Relaxed structures from a DFT study of these cases:
- bis(ethylcyclopentadienyl)ruthenium adsorbed on a full inhibitor layer of (diethylamino)trimethylsilane (bound by SiMe3(NEt2) + H* → SiC3H9* + C4H11N; 2.8 per nm²) on amorphous SiO2 with 4.1 OH per nm²
- the reaction O-[C3H9Si]* + Ru(EtCp)2 → O-Ru(EtCp)* + [C3H9Si]EtCp (Ru(EtCp)2 = bis(ethylcyclopentadienyl)ruthenium) at a full inhibitor layer of (diethylamino)trimethylsilane (bound by SiMe3(NEt2) + H* → SiC3H9* + C4H11N; 2.8 per nm²) on amorphous SiO2 with 4.1 OH per nm²
- the reaction O-H* + Ru(EtCp)2 → O-Ru(EtCp)* + EtCpH (Ru(EtCp)2 = bis(ethylcyclopentadienyl)ruthenium) at a full inhibitor layer of (diethylamino)trimethylsilane (bound by SiMe3(NEt2) + H* → SiC3H9* + C4H11N; 2.8 per nm²) on amorphous SiO2 with 4.1 OH per nm²
- bis(ethylcyclopentadienyl)ruthenium adsorbed on a full inhibitor layer of (diethylamino)trimethylsilane (bound by SiMe3(NEt2) + H* → SiC3H9* + C4H11N; 2.8 per nm²), less one molecule per cell, on amorphous SiO2 with 4.1 OH per nm²
- the reaction O-H* + Ru(EtCp)2 → O-Ru(EtCp)* + EtCpH (Ru(EtCp)2 = bis(ethylcyclopentadienyl)ruthenium) at a full inhibitor layer of (diethylamino)trimethylsilane (bound by SiMe3(NEt2) + H* → SiC3H9* + C4H11N; 2.8 per nm²), less one molecule per cell, on amorphous SiO2 with 4.1 OH per nm²
- the reaction O-[C3H9Si]* + Ru(EtCp)2 → O-Ru(EtCp)* + [C3H9Si]EtCp (Ru(EtCp)2 = bis(ethylcyclopentadienyl)ruthenium) at a full inhibitor layer of (diethylamino)trimethylsilane (bound by SiMe3(NEt2) + H* → SiC3H9* + C4H11N; 2.8 per nm²), less one molecule per cell, on amorphous SiO2 with 4.1 OH per nm²

They can include metastable forms and reference structures, such as a clean host or a free molecule. Learned potentials proposed many of the starting structures, and made any amorphous part.

A slab (C16H44O60RuSi32), relaxed in r2SCAN+rVV10 with the first 34 atoms held:
153
Lattice="12.0481 0 0 -0.1842 12.0409 0 0 0 30" pbc="T T F"
H 6.495 8.504 6
H 1.397 2.37 6.221
H 5.891 4.253 6.189
H 11.44 11.547 6.235
O 0.269 11.591 6.618
O 0.771 2.226 6.933
O 8.161 3.645 7.092
H 10.633 4.226 7.212
Si 6.606 3.958 7.436
Si 6.571 8.685 7.449
Si 0.771 0.764 7.654
O 7.192 10.182 7.744
H 2.94 4.14 7.884
Si 9.444 3.98 8.027
O 5.941 2.668 8.148
O 7.549 7.546 8.092
O 5.076 8.57 8.086
O 2.237 0.405 8.21
O 6.488 5.182 8.481
O 9.145 0.083 8.704
O 11.695 0.874 8.784
O 9.067 5.368 8.81
O 3.884 10.753 8.875
O 9.703 2.679 8.951
Si 7.654 6.183 8.968
Si 7.948 10.878 9.001
Si 3.326 0.06 9.346
Si 10.2 1.178 9.301
Si 4.285 9.267 9.312
O 8.806 9.659 9.647
O 2.968 8.441 9.835
O 6.863 11.426 10.101
O 5.329 9.28 10.562
O 2.308 11.819 10.685
Si 3.01 4.303 9.327
O 3.035 5.899 9.456
O 4.471 1.161 9.661
Si 5.355 2.516 9.657
O 4.37 3.739 9.99
O 1.79 3.619 10.146
O 7.293 6.461 10.514
Si 2.86 7.021 10.573
O 6.538 2.639 10.763
O 10.335 1.101 10.908
Si 9.215 9.481 11.21
O 1.415 6.783 11.271
O 10.693 10.029 11.491
O 11.736 3.275 11.557
O 4.141 7.037 11.585
Si 1.303 3.328 11.667
O 9.015 7.965 11.708
Si 7.115 11.472 11.719
O 9.035 3.183 11.751
Si 10.447 2.374 11.92
Si 7.678 7.078 11.946
Si 4.976 8.404 11.919
Si 7.594 2.461 11.973
Si 2.001 0.301 12.129
O 7.892 0.877 12.074
O 8.208 10.369 12.091
O 1.978 1.935 12.194
O 0.317 11.842 12.377
O 6.414 7.964 12.532
O 1.718 4.584 12.64
Si 1.175 6.124 12.74
Si 11.378 10.652 12.817
O 5.918 11.195 12.78
O 3.983 9.253 12.873
O 7.99 5.944 13.037
O 11.711 6.121 13.32
O 2.757 11.635 13.252
O 10.691 1.873 13.423
O 7.058 2.863 13.449
O 0.187 9.398 13.387
O 1.924 7.22 13.703
O 10.305 11.317 13.85
Si 3.362 10.295 13.947
Si 1.138 8.509 14.343
Si 5.942 11.301 14.425
Si 10.213 0.765 14.498
H 4.303 3.485 14.625
Si 8.352 6.088 14.624
O 9.719 6.959 14.745
O 6.094 0.825 14.802
O 8.665 1.139 14.832
Si 7.258 1.938 14.784
H 5.191 5.001 14.823
H 6.665 7.517 14.821
H 1.839 1.786 14.87
Si 11.246 6.471 14.864
O 2.267 9.526 14.876
O 4.531 10.72 14.956
H 0.827 3.226 15.145
O 7.133 10.501 15.14
O 8.713 4.706 15.335
C 4.6 4.247 15.35
O 7.119 6.858 15.357
O 0.095 7.827 15.401
C 1.374 2.415 15.633
H 8.051 4.119 15.74
H 3.683 4.73 15.701
O 11.032 0.856 15.859
O 11.694 5.441 15.983
O 7.001 2.872 16.082
H 2.18 2.875 16.208
H 9.969 10.138 16.29
H 9.273 8.522 16.421
Si 5.583 3.508 16.748
H 1.281 11.349 16.712
Si 0.241 1.462 16.752
C 9.241 9.53 16.832
Si 7.547 10.275 16.755
H 4.388 1.335 16.901
H 3.78 6.922 17.039
Ru 0.935 6.62 17.055
H 6.233 8.193 17.12
H 8.575 0.508 17.351
H 5.253 9.639 17.424
H 6.819 0.419 17.529
H 6.684 5.594 17.491
C 6.246 9.197 17.544
C 0.913 12.02 17.493
C 4.651 2.135 17.596
H 11.197 3.491 17.602
C 2.93 6.833 17.701
C 7.565 11.906 17.659
H 9.56 9.483 17.878
H 3.722 2.517 18.029
H 2.714 4.601 17.971
C 6.159 4.771 17.979
H 2.315 8.96 18.013
H 1.951 0.273 18.108
C 11.588 2.578 18.06
H 0.223 11.451 18.123
C 2.362 5.598 18.193
C 2.168 7.912 18.232
H 5.234 1.708 18.414
H 5.314 5.196 18.528
H 10.789 2.09 18.623
H 6.44 9.101 18.616
H 6.834 4.314 18.707
H 7.677 11.706 18.729
H 0.32 2.866 18.771
H 10.382 7.11 18.831
C 1.239 5.927 19.005
C 1.091 7.369 19.005
H -0.109 9.096 19.148
H 0.578 5.223 19.487
C 0.025 8.157 19.694
C 10.742 7.424 19.813
H 9.986 8.068 20.264
H 10.831 6.534 20.439
H 0.385 8.433 20.693

A slab (C9H36O60Si32), relaxed in r2SCAN+rVV10 with the first 34 atoms held:
137
Lattice="12.0481 0 0 -0.1842 12.0409 0 0 0 27.5" pbc="T T F"
H 6.495 8.504 6
H 1.397 2.37 6.221
H 5.891 4.253 6.189
H 11.44 11.547 6.235
O 0.269 11.591 6.618
O 0.771 2.226 6.933
O 8.161 3.645 7.092
H 10.633 4.226 7.212
Si 6.606 3.958 7.436
Si 6.571 8.685 7.449
Si 0.771 0.764 7.654
O 7.192 10.182 7.743
H 2.94 4.14 7.884
Si 9.444 3.98 8.027
O 5.941 2.668 8.148
O 7.549 7.546 8.092
O 5.076 8.57 8.086
O 2.237 0.405 8.21
O 6.488 5.182 8.481
O 9.145 0.083 8.704
O 11.695 0.874 8.784
O 9.067 5.368 8.81
O 3.884 10.753 8.875
O 9.703 2.679 8.951
Si 7.654 6.183 8.968
Si 7.948 10.878 9
Si 3.326 0.06 9.347
Si 10.2 1.178 9.301
Si 4.285 9.267 9.312
O 8.806 9.659 9.647
O 2.968 8.441 9.835
O 6.863 11.426 10.101
O 5.329 9.28 10.562
O 2.308 11.819 10.685
Si 3.022 4.304 9.332
O 3.039 5.898 9.466
O 4.474 1.161 9.663
Si 5.364 2.512 9.66
O 4.385 3.74 9.994
O 1.807 3.617 10.16
O 7.309 6.461 10.519
Si 2.862 7.025 10.58
O 6.561 2.628 10.765
O 10.332 1.069 10.903
Si 9.209 9.475 11.212
O 1.418 6.781 11.28
O 10.692 10.017 11.475
O 11.752 3.241 11.565
O 4.138 7.043 11.593
Si 1.322 3.325 11.68
O 9.019 7.961 11.724
Si 7.109 11.47 11.713
O 9.073 3.16 11.804
Si 10.484 2.316 11.92
Si 4.976 8.411 11.928
Si 7.605 2.44 11.984
Si 7.669 7.092 11.959
Si 1.998 0.298 12.132
O 7.919 0.864 12.086
O 8.19 10.358 12.087
O 1.991 1.934 12.216
O 0.299 11.858 12.355
O 6.415 7.975 12.52
O 1.703 4.587 12.657
O 5.875 11.248 12.733
Si 1.182 6.14 12.758
Si 11.383 10.646 12.796
O 3.986 9.265 12.878
O 7.97 5.946 13.04
O 2.735 11.626 13.259
O 10.704 1.83 13.431
O 11.721 6.144 13.356
O 0.223 9.419 13.365
O 7.098 2.877 13.459
H 9.429 3.859 13.618
O 1.932 7.23 13.719
O 10.269 11.286 13.804
Si 3.359 10.295 13.96
Si 1.132 8.517 14.36
Si 5.937 11.335 14.379
Si 10.212 0.71 14.5
O 9.431 4.276 14.489
Si 8.619 5.698 14.501
H 4.179 3.331 14.559
O 6.134 0.851 14.785
Si 7.285 1.978 14.826
H 5.046 4.852 14.811
O 9.705 6.861 14.838
O 8.702 1.182 14.902
Si 11.291 6.542 14.906
O 2.273 9.525 14.894
O 4.535 10.764 14.946
H 0.744 3.085 15.028
O 7.164 10.523 14.997
C 4.457 4.077 15.307
O 0.083 7.852 15.4
H 1.935 1.899 15.555
H 3.534 4.54 15.664
O 7.529 5.648 15.682
H 9.649 9.085 15.724
O 11.113 0.709 15.816
H 11.195 4.556 15.834
C 1.167 2.594 15.907
H 7.372 4.734 15.97
O 11.675 5.38 15.961
O 6.948 2.917 16.101
H 6.622 7.745 16.292
H 1.656 3.367 16.501
C 9.349 9.649 16.606
Si 7.539 10.039 16.558
H 4.39 1.048 16.701
Si 5.412 3.324 16.716
H 9.959 10.553 16.654
Si 11.925 1.677 16.885
H 5.405 8.868 16.918
H 9.976 3.225 16.957
C 6.46 8.584 16.969
C 4.545 1.844 17.431
H 7.884 0.312 17.472
H 9.586 9.038 17.481
C 10.665 2.794 17.69
H 6.114 5.499 17.725
C 7.147 11.443 17.721
H 6.081 11.678 17.713
H 1.205 11.927 17.655
H 3.563 2.163 17.793
H 6.662 8.228 17.983
C 0.67 0.554 18.134
C 5.732 4.543 18.084
H 11.125 3.614 18.245
H 5.09 1.436 18.283
H 10.053 2.216 18.387
H 4.8 4.737 18.619
H 11.787 11.977 18.638
H 7.413 11.163 18.745
H 6.446 4.136 18.804
H 1.202 1.123 18.899

A slab (C23H54O60RuSi32), relaxed in r2SCAN+rVV10 with the first 34 atoms held:
170
Lattice="12.0481 0 0 -0.1842 12.0409 0 0 0 30" pbc="T T F"
H 6.495 8.504 6
H 1.397 2.37 6.221
H 5.891 4.253 6.189
H 11.44 11.547 6.236
O 0.269 11.591 6.618
O 0.771 2.226 6.933
O 8.161 3.645 7.092
H 10.633 4.226 7.212
Si 6.606 3.958 7.436
Si 6.571 8.685 7.449
Si 0.771 0.764 7.654
O 7.192 10.182 7.744
H 2.94 4.14 7.884
Si 9.444 3.98 8.027
O 5.941 2.668 8.148
O 7.549 7.546 8.092
O 5.076 8.57 8.086
O 2.237 0.405 8.21
O 6.488 5.182 8.481
O 9.145 0.083 8.704
O 11.695 0.874 8.784
O 9.067 5.368 8.81
O 3.884 10.753 8.875
O 9.703 2.679 8.951
Si 7.654 6.183 8.968
Si 7.948 10.878 9.001
Si 3.326 0.06 9.346
Si 10.2 1.178 9.301
Si 4.285 9.267 9.312
O 8.806 9.659 9.647
O 2.968 8.441 9.835
O 6.863 11.426 10.101
O 5.329 9.28 10.562
O 2.308 11.819 10.685
Si 3.021 4.302 9.33
O 3.044 5.893 9.504
O 4.483 1.154 9.665
Si 5.374 2.507 9.673
O 4.378 3.727 9.998
O 1.778 3.618 10.114
O 7.263 6.474 10.502
Si 2.844 7.037 10.595
O 6.548 2.622 10.815
O 10.309 1.057 10.901
Si 9.199 9.442 11.207
O 1.383 6.837 11.272
O 11.713 3.243 11.524
O 10.68 9.978 11.455
Si 1.279 3.344 11.632
O 4.097 7.077 11.638
O 8.993 7.926 11.715
Si 7.107 11.427 11.73
O 9.069 3.108 11.886
Si 7.618 7.091 11.944
Si 4.946 8.444 11.939
Si 10.498 2.27 11.955
Si 7.596 2.386 12.036
Si 1.938 0.341 12.082
O 7.917 0.818 12.074
O 8.195 10.321 12.101
O 1.968 1.968 12.171
O 0.237 11.904 12.191
O 6.39 8.004 12.516
O 1.665 4.619 12.584
Si 1.13 6.153 12.727
Si 11.428 10.65 12.716
O 5.937 11.183 12.832
O 3.958 9.339 12.864
O 7.847 5.908 13.004
O 0.383 9.454 13.159
O 11.659 6.168 13.304
O 2.595 11.663 13.259
O 10.835 1.782 13.437
O 7.109 2.727 13.55
H 9.446 3.91 13.499
O 1.892 7.195 13.734
O 10.431 11.246 13.846
Si 3.273 10.356 13.928
Si 1.115 8.539 14.267
O 9.477 4.326 14.374
Si 8.56 5.674 14.436
Si 5.911 11.184 14.486
Si 10.466 0.686 14.604
H 0.227 3.266 14.673
O 9.57 6.93 14.715
Si 11.163 6.643 14.807
H 5.644 7.11 14.779
O 8.888 1.062 14.868
Si 7.475 1.822 14.884
H 1.717 2.374 14.909
O 2.244 9.518 14.879
O 4.377 10.928 14.926
O 6.389 0.634 14.996
H 4.295 2.652 15.242
H 1.686 4.113 15.201
O -0.06 7.989 15.235
H 4.184 8.004 15.233
O 6.764 10.036 15.232
C 1.112 3.192 15.306
H 4.84 4.33 15.362
O 7.517 5.508 15.648
C 5.14 7.627 15.595
H 9.888 9.759 15.573
H 1.867 0.033 15.784
O 11.32 0.792 15.92
C 4.527 3.458 15.944
H 7.452 4.571 15.908
H 11.056 4.756 15.946
O 11.507 5.608 15.994
O 7.257 2.765 16.186
H 4.919 6.872 16.356
Si 6.198 8.936 16.392
H 3.604 3.72 16.46
H 10.227 3.114 16.603
C 9.956 9.996 16.62
H 8.409 7.768 16.692
C 1.638 0.022 16.84
H 8.633 11.791 16.837
Si 0.644 2.878 17.089
Si 5.864 2.946 17.123
H 5.043 0.614 17.334
C 7.594 8.131 17.313
H 1.819 9.938 17.337
H 4.299 10.287 17.342
C 9.245 11.036 17.305
H 11.341 8.452 17.427
C 10.854 3.052 17.496
C 10.699 9.298 17.609
C 1.503 10.924 17.642
Ru 11.375 11.364 17.587
C 1.471 1.265 17.678
C 5.201 9.802 17.713
H 1.272 5.183 17.755
H 7.165 7.266 17.826
H 2.496 1.615 17.929
H 6.452 5.228 17.899
C 5.48 1.355 18.003
H 10.508 2.16 18.022
H 10.665 3.928 18.124
H 7.998 8.801 18.071
C 1.472 4.194 18.176
H 5.801 10.547 18.241
H 2.555 4.078 18.265
H 6.386 0.927 18.441
C 6.253 4.266 18.372
H 4.904 9.048 18.449
C 9.531 10.97 18.692
H 4.774 1.53 18.821
C 0.811 0.633 18.885
C 10.431 9.872 18.897
C 0.992 11.304 18.93
H 7.128 3.996 18.969
H 5.408 4.393 19.054
H 1.062 4.185 19.19
H 9.138 11.622 19.459
H 11.454 7.331 19.578
H 0.724 8.493 19.61
H 0.944 10.665 19.798
H 11.879 2.262 19.876
C 0.426 1.38 20.126
C 11.864 8.18 20.127
C 10.844 9.31 20.221
H 2.309 2.447 20.351
H 11.832 0.741 20.742
H 9.936 8.929 20.704
C 1.653 1.803 20.94
H 11.204 10.111 20.874
H 0.097 7.831 21.121
H 2.232 0.93 21.248
H 1.362 2.354 21.837

A slab (C13H36O60RuSi31), relaxed in r2SCAN+rVV10 with the first 34 atoms held:
141
Lattice="12.0481 0 0 -0.1842 12.0409 0 0 0 30" pbc="T T F"
H 6.495 8.504 6
H 1.397 2.37 6.221
H 5.891 4.253 6.189
H 11.44 11.547 6.235
O 0.269 11.591 6.618
O 0.771 2.226 6.933
O 8.161 3.645 7.092
H 10.633 4.226 7.212
Si 6.606 3.958 7.436
Si 6.571 8.685 7.449
Si 0.771 0.764 7.654
O 7.192 10.182 7.744
H 2.94 4.14 7.884
Si 9.444 3.98 8.027
O 5.941 2.668 8.148
O 7.549 7.546 8.092
O 5.076 8.57 8.086
O 2.237 0.405 8.21
O 6.488 5.182 8.481
O 9.145 0.083 8.704
O 11.695 0.874 8.784
O 9.067 5.368 8.81
O 3.884 10.753 8.875
O 9.703 2.679 8.951
Si 7.654 6.183 8.968
Si 7.948 10.878 9.001
Si 3.326 0.06 9.346
Si 10.2 1.178 9.301
Si 4.285 9.267 9.312
O 8.806 9.659 9.647
O 2.968 8.441 9.835
O 6.863 11.426 10.101
O 5.329 9.28 10.562
O 2.308 11.819 10.685
Si 3.026 4.302 9.329
O 3.05 5.897 9.454
O 4.473 1.16 9.661
Si 5.363 2.51 9.658
O 4.387 3.74 9.995
O 1.81 3.613 10.151
O 7.313 6.456 10.521
Si 2.862 7.02 10.569
O 6.558 2.62 10.761
O 10.327 1.07 10.902
Si 9.195 9.484 11.223
O 1.411 6.772 11.251
O 11.746 3.244 11.536
O 10.661 10.045 11.533
O 4.133 7.039 11.589
Si 1.315 3.319 11.668
O 9.017 7.965 11.724
Si 7.097 11.477 11.712
O 9.062 3.168 11.787
Si 10.476 2.328 11.908
Si 4.976 8.404 11.924
Si 7.603 2.439 11.978
Si 7.673 7.088 11.961
Si 1.985 0.291 12.131
O 7.919 0.864 12.089
O 8.159 10.35 12.096
O 1.979 1.928 12.209
O 0.29 11.851 12.363
O 6.412 7.962 12.52
O 1.696 4.583 12.641
Si 1.17 6.133 12.727
O 5.846 11.273 12.716
O 3.994 9.256 12.883
Si 11.36 10.669 12.854
O 7.986 5.95 13.047
O 11.707 6.142 13.318
O 2.716 11.607 13.254
O 10.69 1.867 13.422
O 7.09 2.879 13.449
O 0.174 9.423 13.431
H 9.402 3.825 13.628
O 1.917 7.229 13.683
O 10.297 11.343 13.895
Si 3.346 10.282 13.956
H 4.213 3.214 14.38
Si 1.115 8.493 14.366
Si 5.91 11.349 14.36
O 9.396 4.24 14.499
Si 8.615 5.675 14.511
Si 10.236 0.795 14.555
H 4.885 4.826 14.661
O 6.134 0.857 14.784
Si 7.277 1.995 14.825
O 8.698 1.215 14.929
Si 11.313 6.472 14.893
O 9.729 6.805 14.876
O 2.273 9.493 14.889
O 4.512 10.781 14.94
O 7.126 10.508 14.967
C 4.366 3.989 15.136
H 3.378 4.341 15.448
O 0.105 7.776 15.417
H 11.252 4.429 15.691
O 7.506 5.652 15.677
H 9.5 8.926 15.791
O 11.155 0.956 15.853
O 11.725 5.251 15.871
H 7.338 4.742 15.975
O 6.881 2.945 16.08
H 6.455 7.715 16.158
Si 7.408 9.977 16.525
H 4.348 1.042 16.632
Si 5.31 3.34 16.599
C 9.206 9.549 16.634
H 9.835 10.444 16.629
H 5.243 8.835 16.8
C 6.291 8.532 16.863
H 2.167 11.329 16.959
C 4.437 1.873 17.333
H 7.78 0.209 17.546
H 5.876 5.582 17.537
H 9.421 8.986 17.547
H 3.424 2.189 17.604
H 5.926 11.67 17.55
Ru 11.626 0.654 17.695
C 6.965 11.368 17.694
H 1.969 9.802 17.815
H 3.537 10.605 17.799
C 5.528 4.625 17.926
H 6.469 8.134 17.866
C 2.461 10.776 17.853
H 4.929 1.516 18.241
H 4.569 4.797 18.421
H 11.678 9.999 18.493
H 6.236 4.286 18.687
H 7.063 11.047 18.735
C 11.593 10.994 18.903
H 9.371 11.306 19.006
H 2.84 0.446 19.149
C 2.094 11.551 19.111
C 10.366 11.689 19.165
C 0.638 11.866 19.227
C 10.887 0.959 19.64
C 0.261 1.055 19.683
H 10.187 1.743 19.89
H 0.829 1.935 19.948
H 2.389 10.978 19.999
